Relaxed crystal structures

NaSnSe2 (R-3m), relaxed in r2SCAN+rVV10:
{"group": "R-3m", "cell": {"a": 4.016, "c": 21.118}, "sites": [["Na", "3a", 0, 0, 0], ["Sn", "3b", 0, 0, 0.5], ["Se", "6c", 0, 0, 0.2448]]}

YSnTe2Se2 (P4/nmm), relaxed in r2SCAN+rVV10:
{"group": "P4/nmm", "origin": 1, "cell": {"a": 4.237, "c": 18.339}, "sites": [["Y", "2c", 0, 0.5, 0.0965], ["Se", "2c", 0, 0.5, 0.94], ["Te", "4f", 0, 0, 0.2368], ["Sn", "2c", 0, 0.5, 0.5776], ["Se", "2c", 0, 0.5, 0.4304]]}

Y2SnTe5Se2 (Cmcm), relaxed in r2SCAN+rVV10:
{"group": "Cmcm", "cell": {"a": 4.275, "b": 61.919, "c": 4.298}, "sites": [["Te", "4c", 0, 0.9697, 0.25], ["Te", "4c", 0, 0.5304, 0.25], ["Y", "4c", 0, 0.0716, 0.25], ["Se", "4c", 0, 0.4176, 0.25], ["Se", "4c", 0, 0.1178, 0.25], ["Y", "4c", 0, 0.3717, 0.25], ["Te", "4c", 0, 0.8303, 0.25], ["Te", "4c", 0, 0.6697, 0.25], ["Sn", "4c", 0, 0.2253, 0.25], ["Te", "4c", 0, 0.2729, 0.25]]}

Ac2SnTe4Se3 (Cmcm), relaxed in r2SCAN+rVV10:
{"group": "Cmcm", "cell": {"a": 4.366, "b": 64.501, "c": 4.362}, "sites": [["Te", "4c", 0, 0.971, 0.25], ["Te", "4c", 0, 0.529, 0.25], ["Ac", "4c", 0, 0.0721, 0.25], ["Se", "4c", 0, 0.4166, 0.25], ["Se", "4c", 0, 0.1213, 0.25], ["Ac", "4c", 0, 0.3675, 0.25], ["Te", "4c", 0, 0.8245, 0.25], ["Te", "4c", 0, 0.6756, 0.25], ["Sn", "4c", 0, 0.2285, 0.25], ["Se", "4c", 0, 0.2701, 0.25]]}

Ac2SnTe4Se3 (Ama2), relaxed in r2SCAN+rVV10:
{"group": "Ama2", "cell": {"a": 4.353, "b": 64.505, "c": 4.388}, "sites": [["Te", "4b", 0.25, 0.9709, 0], ["Te", "4b", 0.25, 0.5292, 0], ["Ac", "4b", 0.25, 0.0721, 0], ["Se", "4b", 0.25, 0.4165, 0], ["Se", "4b", 0.25, 0.1213, -0.0001], ["Ac", "4b", 0.25, 0.3675, -0.0001], ["Te", "4b", 0.25, 0.8245, -0.0005], ["Te", "4b", 0.25, 0.6756, -0.0012], ["Sn", "4b", 0.25, 0.2282, 0.9369], ["Se", "4b", 0.25, 0.2698, 0.0083]]}

Sn6Nb5Se16 (C2), relaxed in r2SCAN+rVV10:
{"group": "C2", "cell": {"a": 17.537, "b": 5.995, "c": 12.544, "beta": 98.13}, "sites": [["Nb", "2a", 0, 0, 0], ["Nb", "4c", 0.2009, 0.0009, -0.0005], ["Nb", "4c", 0.3975, 0.0009, -0.0007], ["Se", "4c", 0.013, 0.3365, 0.1324], ["Se", "4c", 0.2139, 0.3334, 0.1343], ["Se", "4c", 0.4135, 0.3348, 0.1332], ["Se", "4c", 0.6142, 0.3368, 0.1338], ["Se", "4c", 0.8133, 0.334, 0.1345], ["Sn", "4c", 0.0716, 0.1209, 0.3817], ["Sn", "4c", 0.4041, 0.1208, 0.3823], ["Sn", "4c", 0.7374, 0.129, 0.3767], ["Se", "4c", 0.0725, 0.5977, 0.3968], ["Se", "4c", 0.4066, 0.5976, 0.3971], ["Se", "4c", 0.7401, 0.5985, 0.4025]]}

Ni6SnSe2 (I-4m2), relaxed in r2SCAN+rVV10:
{"group": "I-4m2", "cell": {"a": 3.722, "c": 18.258}, "sites": [["Sn", "2a", 0, 0, 0], ["Ni", "2b", 0, 0, 0.5], ["Ni", "4f", 0, 0.5, 0.0987], ["Ni", "4f", 0, 0.5, 0.9002], ["Ni", "2c", 0, 0.5, 0.25], ["Se", "4e", 0, 0, 0.3229]]}

AcTe2Se (Cmcm), no spin, relaxed in r2SCAN+rVV10:
{"group": "Cmcm", "cell": {"a": 4.378, "b": 26.356, "c": 4.382}, "sites": [["Ac", "4c", 0, 0.1763, 0.25], ["Te", "4c", 0, 0.571, 0.25], ["Te", "4c", 0, 0.9291, 0.25], ["Se", "4c", 0, 0.2963, 0.25]]}

Ac2SnTe4Se3 (P21/m), relaxed in r2SCAN+rVV10:
{"group": "P2_1/m", "cell": {"a": 4.382, "b": 4.367, "c": 64.344, "beta": 89.84}, "sites": [["Te", "2e", -0.0007, 0.75, 0.029], ["Te", "2e", 0.4993, 0.25, 0.0291], ["Ac", "2e", -0.0023, 0.25, 0.0722], ["Se", "2e", 0.4973, 0.75, 0.0835], ["Se", "2e", -0.0041, 0.25, 0.1214], ["Ac", "2e", 0.4955, 0.75, 0.1327], ["Te", "2e", -0.0062, 0.75, 0.1758], ["Te", "2e", 0.4938, 0.25, 0.1757], ["Te", "2e", -0.0082, 0.25, 0.2338], ["Te", "2e", 0.4918, 0.75, 0.2338], ["Ac", "2e", -0.0099, 0.75, 0.2769], ["Se", "2e", 0.4896, 0.25, 0.2882], ["Se", "2e", -0.012, 0.75, 0.3262], ["Ac", "2e", 0.4876, 0.25, 0.3374], ["Te", "2e", -0.0146, 0.25, 0.3804], ["Te", "2e", 0.4845, 0.75, 0.3804], ["Sn", "2e", 0.9108, 0.75, 0.4325], ["Se", "2e", 0.4913, 0.25, 0.4355], ["Se", "2e", 0.994, 0.75, 0.4743], ["Sn", "2e", 0.4087, 0.25, 0.4774]]}

Ac2SnTe4Se3 (Amm2), relaxed in r2SCAN+rVV10:
{"group": "Amm2", "cell": {"a": 4.338, "b": 32.44, "c": 4.401}, "sites": [["Sn", "2a", 0, 0, 0.95], ["Se", "2b", 0.5, 0, 0.5099], ["Se", "4d", 0, 0.0887, -0.019], ["Ac", "4e", 0.5, 0.1074, 0.483], ["Te", "4d", 0, 0.1922, 0.4803], ["Te", "4e", 0.5, 0.1921, -0.0194]]}
